Relaxed structures from a DFT study of these cases:
- tetrakis(dimethylamido)hafnium adsorbed on a full inhibitor layer of trimethoxy(propyl)silane (bound by Si(nPr)(OMe)3 → SiC5H13O2* + CH3O*; 1.7 per nm²) on bare TiN(100)
- the reaction [CH3O]* + Hf(NMe2)4 → NMe2* + [CH3O]Hf(NMe2)3 (Hf(NMe2)4 = tetrakis(dimethylamido)hafnium) at a full inhibitor layer of trimethoxy(propyl)silane (bound by Si(nPr)(OMe)3 → SiC5H13O2* + CH3O*; 1.7 per nm²) on bare TiN(100)
- tetrakis(dimethylamido)hafnium adsorbed on a full inhibitor layer of trimethoxy(propyl)silane (bound by Si(nPr)(OMe)3 → SiC5H13O2* + CH3O*; 1.7 per nm²), less one molecule per cell, on bare TiN(100)
- the reaction [CH3O]* + Hf(NMe2)4 → NMe2* + [CH3O]Hf(NMe2)3 (Hf(NMe2)4 = tetrakis(dimethylamido)hafnium) at a full inhibitor layer of trimethoxy(propyl)silane (bound by Si(nPr)(OMe)3 → SiC5H13O2* + CH3O*; 1.7 per nm²), less one molecule per cell, on bare TiN(100)

They can include metastable forms and reference structures, such as a clean host or a free molecule. Learned potentials proposed many of the starting structures, and made any amorphous part.

A slab (C20H56HfN84O6Si2Ti80), relaxed in r2SCAN+rVV10 with the first 80 atoms held:
249
Lattice="13.3585 0 0 0 13.3585 0 0 0 27.5" pbc="T T F"
N 0 0 6
N 6.679 0 6
Ti 4.676 0.668 6
Ti 11.355 0.668 6
N 2.672 1.336 6
N 9.351 1.336 6
Ti 0.668 2.004 6
Ti 7.347 2.004 6
N 5.343 2.672 6
N 12.023 2.672 6
Ti 3.34 3.34 6
Ti 10.019 3.34 6
N 1.336 4.008 6
N 8.015 4.008 6
Ti 6.011 4.676 6
Ti 12.691 4.676 6
N 4.008 5.343 6
N 10.687 5.343 6
Ti 2.004 6.011 6
Ti 8.683 6.011 6
N 0 6.679 6
N 6.679 6.679 6
Ti 4.676 7.347 6
Ti 11.355 7.347 6
N 2.672 8.015 6
N 9.351 8.015 6
Ti 0.668 8.683 6
Ti 7.347 8.683 6
N 5.343 9.351 6
N 12.023 9.351 6
Ti 3.34 10.019 6
Ti 10.019 10.019 6
N 1.336 10.687 6
N 8.015 10.687 6
Ti 6.011 11.355 6
Ti 12.691 11.355 6
N 4.008 12.023 6
N 10.687 12.023 6
Ti 2.004 12.691 6
Ti 8.683 12.691 6
Ti 0 0 8.112
Ti 6.679 0 8.112
N 4.676 0.668 8.112
N 11.355 0.668 8.112
Ti 2.672 1.336 8.112
Ti 9.351 1.336 8.112
N 0.668 2.004 8.112
N 7.347 2.004 8.112
Ti 5.343 2.672 8.112
Ti 12.023 2.672 8.112
N 3.34 3.34 8.112
N 10.019 3.34 8.112
Ti 1.336 4.008 8.112
Ti 8.015 4.008 8.112
N 6.011 4.676 8.112
N 12.691 4.676 8.112
Ti 4.008 5.343 8.112
Ti 10.687 5.343 8.112
N 2.004 6.011 8.112
N 8.683 6.011 8.112
Ti 0 6.679 8.112
Ti 6.679 6.679 8.112
N 4.676 7.347 8.112
N 11.355 7.347 8.112
Ti 2.672 8.015 8.112
Ti 9.351 8.015 8.112
N 0.668 8.683 8.112
N 7.347 8.683 8.112
Ti 5.343 9.351 8.112
Ti 12.023 9.351 8.112
N 3.34 10.019 8.112
N 10.019 10.019 8.112
Ti 1.336 10.687 8.112
Ti 8.015 10.687 8.112
N 6.011 11.355 8.112
N 12.691 11.355 8.112
Ti 4.008 12.023 8.112
Ti 10.687 12.023 8.112
N 2.004 12.691 8.112
N 8.683 12.691 8.112
N 6.687 0.005 10.248
Ti 11.348 0.637 10.211
Ti 4.688 0.678 10.238
N 2.67 1.341 10.235
N 9.345 1.335 10.244
Ti 0.662 2.002 10.205
Ti 7.333 1.997 10.183
N 5.345 2.671 10.244
N 12.026 2.668 10.236
Ti 10.02 3.334 10.231
Ti 3.36 3.359 10.223
N 1.338 4.006 10.233
N 8.004 3.998 10.245
Ti 5.982 4.668 10.223
Ti 12.693 4.701 10.223
N 10.689 5.348 10.237
Ti 2.017 6.011 10.214
Ti 8.684 6.006 10.233
N 0.007 6.68 10.235
N 6.676 6.676 10.233
Ti 4.67 7.317 10.203
Ti 11.36 7.353 10.204
N 2.672 8.017 10.234
N 9.358 8.021 10.242
Ti 0.645 8.676 10.242
Ti 7.352 8.683 10.214
N 5.345 9.346 10.236
Ti 3.344 10.013 10.207
Ti 10.046 10.04 10.223
N 1.331 10.683 10.234
N 8.019 10.686 10.236
Ti 6.014 11.379 10.234
Ti 12.67 11.353 10.232
N 4.005 12.024 10.229
Ti 1.999 12.687 10.211
Ti 8.694 12.691 10.224
N -0.001 13.357 10.222
N 4.004 5.344 10.265
N 12.021 9.351 10.253
N 10.685 12.023 10.267
Ti 2.651 1.309 12.212
Ti 9.448 1.32 12.233
Ti 12.047 2.686 12.218
Ti 1.352 3.983 12.217
Ti 8.043 4.09 12.227
Ti 10.66 5.25 12.223
Ti 6.657 6.671 12.219
Ti 2.689 8.033 12.219
Ti 9.248 8.024 12.229
Ti 5.359 9.367 12.223
Ti 1.37 10.685 12.22
Ti 8.035 10.683 12.222
Ti 3.989 12.016 12.214
Ti 13.337 13.346 12.227
Ti 5.211 2.736 12.288
N 6.016 4.683 12.342
Ti 0.125 6.633 12.27
N 4.68 7.37 12.339
Ti 12.048 9.485 12.3
N 10.007 10.006 12.339
N 8.677 12.696 12.336
Ti 6.636 13.225 12.291
N 4.66 0.662 12.37
N 11.364 0.683 12.364
N 0.668 2.003 12.362
N 3.313 3.329 12.375
N 10.024 3.331 12.41
N 12.697 4.666 12.38
N 2.008 6.017 12.365
N 8.675 6.011 12.405
N 0.678 8.694 12.364
N 7.339 8.681 12.396
N 3.345 10.017 12.367
N 6.003 11.335 12.41
N 12.709 11.366 12.38
N 2.006 12.688 12.367
Ti 3.985 5.386 12.518
Ti 10.658 12.029 12.527
N 7.392 2.028 12.725
N 11.313 7.311 12.681
H 0.553 0.149 14.34
Si 11.689 7.41 14.33
Si 7.003 1.856 14.361
O 4.046 5.448 14.417
O 10.574 11.982 14.426
O 6.763 0.209 14.531
O 5.534 2.625 14.502
O 13.231 6.782 14.506
O 11.84 9.049 14.55
H 8.71 7.457 14.808
H 2.532 11.936 14.849
H 9.893 1.362 14.908
H 2.135 10.204 14.886
H 9.404 10.353 14.918
H 8.578 11.934 14.942
H 6.03 5.367 14.991
H 5.28 6.982 15.047
H 1.491 2.361 15.094
H 13.152 4.805 15.142
H 12.383 0.587 15.179
H 1.396 5.594 15.168
C 5.09 5.905 15.207
C 9.531 11.423 15.153
C 0.012 0.126 15.306
H 3.896 1.627 15.291
H 8.476 3.499 15.329
H 10.373 5.606 15.319
H 3.766 10.726 15.273
H 3.904 3.411 15.427
C 0.329 5.733 15.361
C 2.706 11.004 15.397
H 4.968 12.99 15.399
C 4.513 2.509 15.492
H 6.314 11.836 15.52
H 13.196 12.423 15.529
C 10.56 6.653 15.603
H 0.165 9.643 15.607
C 6.045 12.892 15.558
C 8.178 2.49 15.653
C 12.434 9.677 15.685
H 12.084 10.708 15.695
C 9.226 7.386 15.777
C 9.429 1.631 15.869
C 1.023 2.173 16.073
H 0.063 2.709 16.071
H 9.415 8.416 16.096
H 10.831 3.235 16.248
H 9.714 11.501 16.237
H 9.142 0.674 16.316
N 0.832 0.763 16.315
H 4.869 5.766 16.276
H 8.075 5.676 16.445
H 0.181 6.009 16.409
H 4.956 2.421 16.489
H 6.307 13.297 16.54
H 7.654 2.638 16.607
H 11.082 6.599 16.568
H 12.123 9.176 16.608
C 10.466 2.328 16.739
H 1.661 2.611 16.844
C 8.299 6.696 16.768
N 2.332 11.14 16.781
H 11.325 1.686 16.945
H 7.351 7.229 16.867
H 1.98 9.067 17.074
H 11.662 12.631 17.392
H 3.604 9.615 17.517
C 2.542 9.906 17.513
H 10.032 2.625 17.698
Hf 1.417 12.738 17.668
H 8.76 6.638 17.758
H 11.284 11.223 18.393
C 11.772 12.211 18.396
H 4.5 12.424 18.445
H 2.221 10.009 18.555
N 13.165 12.119 18.775
N 2.799 0.185 18.917
H 4.836 0.752 18.89
H 11.199 12.85 19.086
C 4.197 13.239 19.107
H 1.268 1.432 19.645
H 2.867 2.192 19.604
C 2.338 1.245 19.792
H 12.942 10.5 20.128
C 13.32 11.534 20.09
H 4.414 12.936 20.143
H 1.015 11.515 20.386
H 2.482 0.993 20.854
H 12.775 12.105 20.857

A slab (C20H56HfN84O6Si2Ti80), relaxed in r2SCAN+rVV10 with the first 80 atoms held:
249
Lattice="13.3585 0 0 0 13.3585 0 0 0 27.5" pbc="T T F"
N 0 0 6
N 6.679 0 6
Ti 4.676 0.668 6
Ti 11.355 0.668 6
N 2.672 1.336 6
N 9.351 1.336 6
Ti 0.668 2.004 6
Ti 7.347 2.004 6
N 5.343 2.672 6
N 12.023 2.672 6
Ti 3.34 3.34 6
Ti 10.019 3.34 6
N 1.336 4.008 6
N 8.015 4.008 6
Ti 6.011 4.676 6
Ti 12.691 4.676 6
N 4.008 5.343 6
N 10.687 5.343 6
Ti 2.004 6.011 6
Ti 8.683 6.011 6
N 0 6.679 6
N 6.679 6.679 6
Ti 4.676 7.347 6
Ti 11.355 7.347 6
N 2.672 8.015 6
N 9.351 8.015 6
Ti 0.668 8.683 6
Ti 7.347 8.683 6
N 5.343 9.351 6
N 12.023 9.351 6
Ti 3.34 10.019 6
Ti 10.019 10.019 6
N 1.336 10.687 6
N 8.015 10.687 6
Ti 6.011 11.355 6
Ti 12.691 11.355 6
N 4.008 12.023 6
N 10.687 12.023 6
Ti 2.004 12.691 6
Ti 8.683 12.691 6
Ti 0 0 8.112
Ti 6.679 0 8.112
N 4.676 0.668 8.112
N 11.355 0.668 8.112
Ti 2.672 1.336 8.112
Ti 9.351 1.336 8.112
N 0.668 2.004 8.112
N 7.347 2.004 8.112
Ti 5.343 2.672 8.112
Ti 12.023 2.672 8.112
N 3.34 3.34 8.112
N 10.019 3.34 8.112
Ti 1.336 4.008 8.112
Ti 8.015 4.008 8.112
N 6.011 4.676 8.112
N 12.691 4.676 8.112
Ti 4.008 5.343 8.112
Ti 10.687 5.343 8.112
N 2.004 6.011 8.112
N 8.683 6.011 8.112
Ti 0 6.679 8.112
Ti 6.679 6.679 8.112
N 4.676 7.347 8.112
N 11.355 7.347 8.112
Ti 2.672 8.015 8.112
Ti 9.351 8.015 8.112
N 0.668 8.683 8.112
N 7.347 8.683 8.112
Ti 5.343 9.351 8.112
Ti 12.023 9.351 8.112
N 3.34 10.019 8.112
N 10.019 10.019 8.112
Ti 1.336 10.687 8.112
Ti 8.015 10.687 8.112
N 6.011 11.355 8.112
N 12.691 11.355 8.112
Ti 4.008 12.023 8.112
Ti 10.687 12.023 8.112
N 2.004 12.691 8.112
N 8.683 12.691 8.112
N 0.002 -0.001 10.221
N 6.686 0.004 10.245
Ti 11.353 0.636 10.21
Ti 4.686 0.681 10.242
N 2.672 1.342 10.236
N 9.348 1.334 10.238
Ti 0.667 1.998 10.208
Ti 7.334 1.996 10.194
N 12.029 2.668 10.234
Ti 10.019 3.333 10.226
Ti 3.361 3.356 10.23
N 1.339 4.006 10.233
N 8.003 3.998 10.242
Ti 5.98 4.663 10.224
Ti 12.695 4.702 10.223
N 10.689 5.347 10.232
Ti 2.019 6.012 10.21
Ti 8.684 6.006 10.229
N 0.008 6.68 10.235
N 6.675 6.676 10.233
Ti 4.668 7.319 10.201
Ti 11.358 7.352 10.203
N 2.671 8.018 10.231
N 9.356 8.02 10.235
Ti 0.644 8.675 10.242
Ti 7.351 8.683 10.213
N 5.345 9.347 10.235
N 12.021 9.352 10.248
Ti 3.344 10.014 10.204
Ti 10.046 10.038 10.223
N 1.332 10.685 10.236
N 8.019 10.686 10.234
Ti 6.015 11.377 10.23
Ti 12.671 11.356 10.23
N 4.005 12.025 10.232
Ti 1.999 12.692 10.214
Ti 8.695 12.691 10.22
N 5.345 2.67 10.255
N 4.005 5.343 10.266
N 10.685 12.023 10.266
Ti 2.648 1.308 12.229
Ti 9.454 1.319 12.224
Ti 12.047 2.687 12.214
Ti 1.352 3.984 12.217
Ti 8.044 4.091 12.222
Ti 10.66 5.249 12.216
Ti 6.656 6.668 12.218
Ti 2.685 8.039 12.217
Ti 9.244 8.022 12.222
Ti 5.36 9.366 12.221
Ti 1.368 10.683 12.219
Ti 8.035 10.683 12.219
Ti 3.989 12.015 12.216
Ti 13.341 13.347 12.233
Ti 5.212 2.739 12.304
Ti 0.119 6.631 12.266
N 4.681 7.371 12.329
Ti 12.047 9.482 12.291
N 10.006 10.007 12.34
N 8.68 12.694 12.33
Ti 6.638 13.225 12.286
N 4.666 0.66 12.37
N 11.368 0.681 12.362
N 0.667 2.002 12.366
N 3.315 3.336 12.39
N 10.025 3.331 12.408
N 6.018 4.681 12.362
N 12.696 4.668 12.378
N 2.003 6.023 12.351
N 8.677 6.013 12.4
N 0.676 8.692 12.372
N 7.337 8.679 12.396
N 3.345 10.017 12.373
N 6.004 11.336 12.409
N 12.708 11.362 12.374
N 2.009 12.684 12.374
Ti 3.985 5.392 12.512
Ti 10.659 12.027 12.526
N 7.395 2.018 12.687
N 11.315 7.316 12.653
Si 7.064 1.848 14.336
Si 11.659 7.413 14.309
O 3.917 5.578 14.407
O 10.575 11.99 14.427
H 0.313 12.911 14.369
O 6.803 0.203 14.519
O 13.18 6.752 14.542
O 11.837 9.048 14.53
O 5.58 2.563 14.56
H 2.569 1.038 14.716
H 10.024 1.472 14.73
H 8.875 7.955 14.653
H 2.691 7.209 14.792
H 12.887 1.087 14.888
H 8.573 11.765 14.894
H 2.298 9.895 14.963
H 9.57 10.288 15.024
H 12.873 4.78 15.15
H 10.215 5.64 15.095
C 3.628 6.715 15.135
H 4.429 7.471 15.064
H 2.757 11.604 15.062
C 13.353 0.158 15.242
H 1.195 5.37 15.155
H 7.743 5.826 15.171
C 9.571 11.379 15.17
H 1.521 2.329 15.336
H 8.525 3.509 15.328
H 4.91 13.355 15.35
C 0.158 5.637 15.37
H 5.951 11.906 15.355
C 10.43 6.649 15.483
H 0.249 9.566 15.471
H 12.268 10.754 15.537
C 5.932 12.988 15.49
C 2.03 1.396 15.619
C 8.28 2.47 15.598
H 4.106 3.568 15.553
C 9.114 7.436 15.595
C 12.532 9.699 15.594
H 3.859 10.334 15.644
C 2.802 10.647 15.594
C 9.572 1.652 15.717
C 5.122 3.232 15.738
H 12.56 12.927 15.713
H 5.734 4.114 15.938
C 7.92 6.567 15.959
N 1.111 0.407 16.126
H 9.34 0.656 16.104
H 7.008 7.159 16.067
H 10.913 3.29 16.157
H 3.48 6.48 16.201
H 9.705 11.572 16.248
H 9.242 8.243 16.323
H 2.792 1.623 16.368
H 0.067 5.912 16.424
H 10.861 6.487 16.478
H 6.277 13.234 16.499
C 10.604 2.338 16.601
H 5.157 2.547 16.591
H 7.795 2.535 16.581
H 12.223 9.29 16.561
H 11.497 1.724 16.738
H 8.092 6.028 16.895
N 2.198 10.754 16.903
H 1.684 8.699 17.037
H 11.581 12.543 17.489
H 10.188 2.556 17.589
C 2.217 9.483 17.598
Hf 1.417 12.473 17.665
H 3.245 9.122 17.751
H 4.549 12.031 18.311
C 11.732 12.198 18.515
H 4.975 0.373 18.593
H 1.743 9.57 18.581
H 11.22 11.227 18.61
N 13.138 12.092 18.836
N 2.925 13.26 18.774
C 4.316 12.909 18.917
H 3.14 1.959 19.246
H 11.212 12.904 19.181
H 1.503 1.312 19.423
C 2.566 1.071 19.552
H 4.579 12.685 19.962
C 13.336 11.643 20.199
H 12.907 10.643 20.367
H 1.044 11.592 20.442
H 2.737 0.921 20.629
H 12.866 12.323 20.927

A slab (C20H56HfN84O6Si2Ti80), relaxed in r2SCAN+rVV10 with the first 80 atoms held:
249
Lattice="13.3585 0 0 0 13.3585 0 0 0 27.5" pbc="T T F"
N 0 0 6
N 6.679 0 6
Ti 4.676 0.668 6
Ti 11.355 0.668 6
N 2.672 1.336 6
N 9.351 1.336 6
Ti 0.668 2.004 6
Ti 7.347 2.004 6
N 5.343 2.672 6
N 12.023 2.672 6
Ti 3.34 3.34 6
Ti 10.019 3.34 6
N 1.336 4.008 6
N 8.015 4.008 6
Ti 6.011 4.676 6
Ti 12.691 4.676 6
N 4.008 5.343 6
N 10.687 5.343 6
Ti 2.004 6.011 6
Ti 8.683 6.011 6
N 0 6.679 6
N 6.679 6.679 6
Ti 4.676 7.347 6
Ti 11.355 7.347 6
N 2.672 8.015 6
N 9.351 8.015 6
Ti 0.668 8.683 6
Ti 7.347 8.683 6
N 5.343 9.351 6
N 12.023 9.351 6
Ti 3.34 10.019 6
Ti 10.019 10.019 6
N 1.336 10.687 6
N 8.015 10.687 6
Ti 6.011 11.355 6
Ti 12.691 11.355 6
N 4.008 12.023 6
N 10.687 12.023 6
Ti 2.004 12.691 6
Ti 8.683 12.691 6
Ti 0 0 8.112
Ti 6.679 0 8.112
N 4.676 0.668 8.112
N 11.355 0.668 8.112
Ti 2.672 1.336 8.112
Ti 9.351 1.336 8.112
N 0.668 2.004 8.112
N 7.347 2.004 8.112
Ti 5.343 2.672 8.112
Ti 12.023 2.672 8.112
N 3.34 3.34 8.112
N 10.019 3.34 8.112
Ti 1.336 4.008 8.112
Ti 8.015 4.008 8.112
N 6.011 4.676 8.112
N 12.691 4.676 8.112
Ti 4.008 5.343 8.112
Ti 10.687 5.343 8.112
N 2.004 6.011 8.112
N 8.683 6.011 8.112
Ti 0 6.679 8.112
Ti 6.679 6.679 8.112
N 4.676 7.347 8.112
N 11.355 7.347 8.112
Ti 2.672 8.015 8.112
Ti 9.351 8.015 8.112
N 0.668 8.683 8.112
N 7.347 8.683 8.112
Ti 5.343 9.351 8.112
Ti 12.023 9.351 8.112
N 3.34 10.019 8.112
N 10.019 10.019 8.112
Ti 1.336 10.687 8.112
Ti 8.015 10.687 8.112
N 6.011 11.355 8.112
N 12.691 11.355 8.112
Ti 4.008 12.023 8.112
Ti 10.687 12.023 8.112
N 2.004 12.691 8.112
N 8.683 12.691 8.112
N 6.687 0.006 10.243
Ti 11.371 0.641 10.222
Ti 4.692 0.676 10.238
N 2.673 1.34 10.234
N 9.349 1.331 10.241
Ti 0.655 1.982 10.192
Ti 7.331 1.995 10.155
N 5.347 2.668 10.25
N 12.024 2.668 10.216
Ti 10.017 3.328 10.227
Ti 3.362 3.355 10.224
N 1.339 4.002 10.224
N 8.001 3.995 10.245
Ti 5.979 4.665 10.219
Ti 12.69 4.691 10.217
N 10.685 5.345 10.231
Ti 2.019 6.015 10.206
Ti 8.68 6.009 10.225
N 0.006 6.677 10.231
N 6.673 6.676 10.229
Ti 4.669 7.318 10.201
Ti 11.354 7.352 10.216
N 2.671 8.021 10.234
N 9.354 8.018 10.233
Ti 0.641 8.677 10.236
Ti 7.352 8.686 10.214
N 5.343 9.349 10.237
N 12.023 9.358 10.244
Ti 3.342 10.018 10.205
Ti 10.046 10.025 10.241
N 1.333 10.686 10.239
N 8.024 10.687 10.24
Ti 6.018 11.377 10.23
N 4 12.026 10.235
Ti 1.977 12.697 10.224
Ti 8.688 12.694 10.234
N 4.004 5.343 10.263
Ti 12.685 11.368 10.253
N 10.688 12.023 10.278
N 0 13.357 10.261
Ti 2.656 1.309 12.217
Ti 9.434 1.32 12.223
Ti 12.032 2.687 12.213
Ti 1.356 3.986 12.198
Ti 8.038 4.077 12.227
Ti 10.652 5.24 12.21
Ti 6.647 6.663 12.213
Ti 2.688 8.035 12.217
Ti 9.235 8.03 12.232
Ti 5.358 9.368 12.223
Ti 1.359 10.692 12.227
Ti 8.044 10.69 12.228
Ti 3.991 12.017 12.217
N 11.35 0.683 12.346
N 0.676 2.019 12.275
Ti 5.212 2.733 12.3
N 6.015 4.679 12.338
Ti 0.123 6.615 12.259
N 4.677 7.37 12.333
Ti 12.04 9.466 12.288
Ti 6.646 13.225 12.294
Ti 13.34 0.022 12.409
N 4.665 0.662 12.369
N 3.312 3.331 12.379
N 10.017 3.327 12.407
N 12.696 4.663 12.357
N 2.006 6.016 12.361
N 8.668 6.002 12.383
N 0.679 8.682 12.351
N 7.328 8.681 12.387
N 3.339 10.018 12.387
N 10.01 10.009 12.392
N 6.006 11.339 12.407
N 12.715 11.361 12.418
Ti 10.707 12.027 12.39
N 2.012 12.694 12.379
N 8.688 12.695 12.353
Ti 3.982 5.381 12.511
N 11.306 7.297 12.628
N 7.404 2.038 12.777
H 12.696 2.599 14.268
Si 11.651 7.392 14.283
Si 6.99 1.831 14.401
O 4.063 5.464 14.408
H 8.571 7.241 14.432
O 6.728 0.178 14.507
O 5.53 2.618 14.523
O 13.132 6.659 14.502
O 11.997 9.012 14.477
H 1.539 2.063 14.569
N 13.351 0.605 14.684
H 11.397 1.43 14.717
H 1.904 11.74 14.733
H 2.096 0.392 14.826
H 6.06 5.855 14.799
H 13.352 10.456 14.848
O 10.991 12.196 14.792
H 9.269 13.349 14.829
C 12.433 1.72 14.904
H 8.997 11.62 14.964
C 1.312 1.109 15.078
H 9.295 8.721 15.064
H 0.598 8.828 15.146
H 12.969 4.7 15.178
H 1.234 5.444 15.246
C 5.039 6.084 15.168
H 4.927 7.18 15.167
H 4.885 12.936 15.231
H 8.304 4.454 15.329
C 9.072 7.675 15.307
C 13.089 9.48 15.256
C 9.678 12.432 15.264
C 0.166 5.616 15.396
H 6.215 11.767 15.386
H 3.949 1.718 15.519
H 9.135 2.086 15.521
H 3.971 3.508 15.483
H 10.19 5.817 15.512
C 10.378 6.896 15.537
C 5.95 12.823 15.457
C 4.578 2.608 15.588
H 2.338 10.337 15.732
C 8.106 2.348 15.797
C 2.125 11.42 15.757
H 12.508 2.122 15.924
H 3.07 11.91 16.05
H 10.514 10.051 16.08
H 1.382 1.311 16.156
C 8.059 3.825 16.198
H 5.001 5.746 16.216
H 7.222 8.281 16.251
H 12.804 9.571 16.305
Hf 12.504 12.469 16.293
H 13.345 5.922 16.429
H 9.64 12.508 16.358
H 7.039 4.105 16.48
H 10.781 7.114 16.535
C 8.082 7.642 16.465
H 6.148 13.182 16.471
H 5.095 2.611 16.553
H 7.706 6.632 16.635
H 7.881 1.722 16.672
N 1.053 11.75 16.659
H 10.052 3.923 17.035
C 10.508 10.159 17.163
C 9.021 4.119 17.342
H 10.404 0.894 17.438
H 8.545 7.995 17.389
H 9.463 10.321 17.485
H 10.813 9.191 17.603
N 11.372 11.235 17.579
N 12.466 0.569 17.718
H 8.962 5.154 17.678
H 11.302 2.309 17.997
H 1.408 10.107 17.963
C 1.339 11.209 17.974
C 11.227 1.214 18.083
H 8.808 3.472 18.197
H 1.127 0.556 18.28
H 0.345 2.145 18.4
H 2.302 11.585 18.356
C 0.194 1.06 18.533
H 0.569 11.483 18.695
C 11.311 11.343 19.021
H 10.936 0.994 19.123
H 10.275 11.498 19.371
H 11.914 12.176 19.38
H 11.67 10.425 19.517
H 13.356 0.9 19.607

A slab (C13H35N81O5Si2Ti80), relaxed in r2SCAN+rVV10 with the first 80 atoms held:
216
Lattice="13.3585 0 0 0 13.3585 0 0 0 27.5" pbc="T T F"
N 0 0 6
N 6.679 0 6
Ti 4.676 0.668 6
Ti 11.355 0.668 6
N 2.672 1.336 6
N 9.351 1.336 6
Ti 0.668 2.004 6
Ti 7.347 2.004 6
N 5.343 2.672 6
N 12.023 2.672 6
Ti 3.34 3.34 6
Ti 10.019 3.34 6
N 1.336 4.008 6
N 8.015 4.008 6
Ti 6.011 4.676 6
Ti 12.691 4.676 6
N 4.008 5.343 6
N 10.687 5.343 6
Ti 2.004 6.011 6
Ti 8.683 6.011 6
N 0 6.679 6
N 6.679 6.679 6
Ti 4.676 7.347 6
Ti 11.355 7.347 6
N 2.672 8.015 6
N 9.351 8.015 6
Ti 0.668 8.683 6
Ti 7.347 8.683 6
N 5.343 9.351 6
N 12.023 9.351 6
Ti 3.34 10.019 6
Ti 10.019 10.019 6
N 1.336 10.687 6
N 8.015 10.687 6
Ti 6.011 11.355 6
Ti 12.691 11.355 6
N 4.008 12.023 6
N 10.687 12.023 6
Ti 2.004 12.691 6
Ti 8.683 12.691 6
Ti 0 0 8.112
Ti 6.679 0 8.112
N 4.676 0.668 8.112
N 11.355 0.668 8.112
Ti 2.672 1.336 8.112
Ti 9.351 1.336 8.112
N 0.668 2.004 8.112
N 7.347 2.004 8.112
Ti 5.343 2.672 8.112
Ti 12.023 2.672 8.112
N 3.34 3.34 8.112
N 10.019 3.34 8.112
Ti 1.336 4.008 8.112
Ti 8.015 4.008 8.112
N 6.011 4.676 8.112
N 12.691 4.676 8.112
Ti 4.008 5.343 8.112
Ti 10.687 5.343 8.112
N 2.004 6.011 8.112
N 8.683 6.011 8.112
Ti 0 6.679 8.112
Ti 6.679 6.679 8.112
N 4.676 7.347 8.112
N 11.355 7.347 8.112
Ti 2.672 8.015 8.112
Ti 9.351 8.015 8.112
N 0.668 8.683 8.112
N 7.347 8.683 8.112
Ti 5.343 9.351 8.112
Ti 12.023 9.351 8.112
N 3.34 10.019 8.112
N 10.019 10.019 8.112
Ti 1.336 10.687 8.112
Ti 8.015 10.687 8.112
N 6.011 11.355 8.112
N 12.691 11.355 8.112
Ti 4.008 12.023 8.112
Ti 10.687 12.023 8.112
N 2.004 12.691 8.112
N 8.683 12.691 8.112
N 6.679 0.008 10.236
Ti 4.694 0.676 10.243
Ti 11.385 0.656 10.21
N 2.674 1.34 10.239
N 9.352 1.335 10.246
Ti 0.658 1.972 10.204
Ti 7.333 2 10.158
N 12.028 2.674 10.239
Ti 10.015 3.334 10.231
Ti 3.361 3.357 10.227
N 1.338 4 10.238
N 8.004 3.998 10.249
Ti 5.984 4.665 10.226
Ti 12.695 4.697 10.225
N 10.69 5.347 10.243
Ti 2.017 6.015 10.214
Ti 8.689 6.009 10.235
N 0.007 6.677 10.239
N 6.677 6.675 10.235
Ti 4.67 7.316 10.201
Ti 11.361 7.352 10.19
N 2.671 8.019 10.235
N 9.355 8.013 10.237
Ti 0.64 8.671 10.238
Ti 7.348 8.682 10.212
N 5.343 9.347 10.234
N 12.025 9.359 10.238
Ti 3.343 10.017 10.207
Ti 10.041 10.004 10.223
N 1.338 10.684 10.235
N 8.021 10.685 10.233
Ti 6.017 11.374 10.224
Ti 12.699 11.369 10.214
N 3.997 12.026 10.235
N 10.681 12.025 10.237
Ti 1.97 12.704 10.208
Ti 8.661 12.706 10.22
N 5.347 2.67 10.254
N 4.004 5.342 10.265
N 0 13.357 10.252
Ti 2.646 1.308 12.22
Ti 9.439 1.327 12.231
Ti 12.043 2.68 12.224
Ti 1.356 3.988 12.219
Ti 8.045 4.081 12.237
Ti 10.66 5.257 12.234
Ti 6.661 6.665 12.221
Ti 2.688 8.037 12.22
Ti 9.253 8.034 12.235
Ti 5.358 9.366 12.221
Ti 1.359 10.69 12.22
Ti 8.038 10.684 12.218
Ti 3.988 12.011 12.213
Ti 10.66 12.024 12.22
N 0.673 2.014 12.342
Ti 5.216 2.733 12.304
N 6.019 4.679 12.343
Ti 0.12 6.629 12.274
N 4.68 7.37 12.335
Ti 12.043 9.477 12.277
Ti 6.651 13.216 12.286
N 4.663 0.66 12.369
N 11.346 0.673 12.369
N 3.317 3.329 12.384
N 10.028 3.334 12.412
N 12.698 4.668 12.381
N 2.007 6.018 12.37
N 8.677 6.01 12.409
N 0.678 8.691 12.354
N 7.337 8.681 12.393
N 3.34 10.018 12.388
N 10.009 10.018 12.374
N 6.003 11.334 12.4
N 12.685 11.358 12.365
N 2.014 12.685 12.358
N 8.691 12.691 12.369
Ti 3.988 5.385 12.516
Ti 13.343 13.339 12.514
N 11.311 7.332 12.716
N 7.408 2.028 12.779
Si 11.718 7.517 14.349
Si 7 1.783 14.398
O 4.081 5.467 14.415
N 0.021 0.041 14.516
O 6.701 0.135 14.492
O 5.565 2.612 14.544
O 13.201 6.775 14.541
O 12.031 9.155 14.502
H 8.762 7.847 14.627
H 2.043 0.532 14.703
H 6.1 5.647 14.834
H 11.432 12.704 14.869
H 5.123 7.114 15.103
H 13.112 10.792 15.095
H 4.812 12.912 15.109
C 1.085 0.71 15.212
H 8.677 4.203 15.209
H 13.049 4.795 15.157
C 5.108 6.013 15.167
H 0.627 9.237 15.199
C 12.182 0.015 15.309
H 0.944 1.808 15.276
H 1.3 5.557 15.286
H 11.699 1.01 15.401
C 0.227 5.712 15.416
C 13.025 9.735 15.354
H 6.13 11.749 15.385
C 5.861 12.805 15.407
H 3.963 1.731 15.525
H 9.137 1.716 15.518
H 4.007 3.518 15.488
H 10.214 5.964 15.494
C 4.604 2.613 15.6
C 10.49 7.015 15.648
C 9.234 7.896 15.621
C 8.173 2.177 15.781
H 9.517 8.943 15.766
C 8.377 3.655 16.114
H 1.199 0.34 16.245
H 5.01 5.744 16.231
H 12.377 13.02 16.336
H 7.423 4.094 16.425
H 7.831 6.467 16.446
H 12.722 9.635 16.4
H 5.991 13.195 16.42
H 0.019 5.985 16.453
H 5.111 2.611 16.57
H 10.956 7.062 16.641
C 8.179 7.483 16.639
H 7.311 8.145 16.596
H 7.84 1.64 16.68
H 10.403 3.502 16.864
C 9.424 3.851 17.204
H 9.521 4.898 17.496
H 8.58 7.515 17.656
H 9.162 3.276 18.095
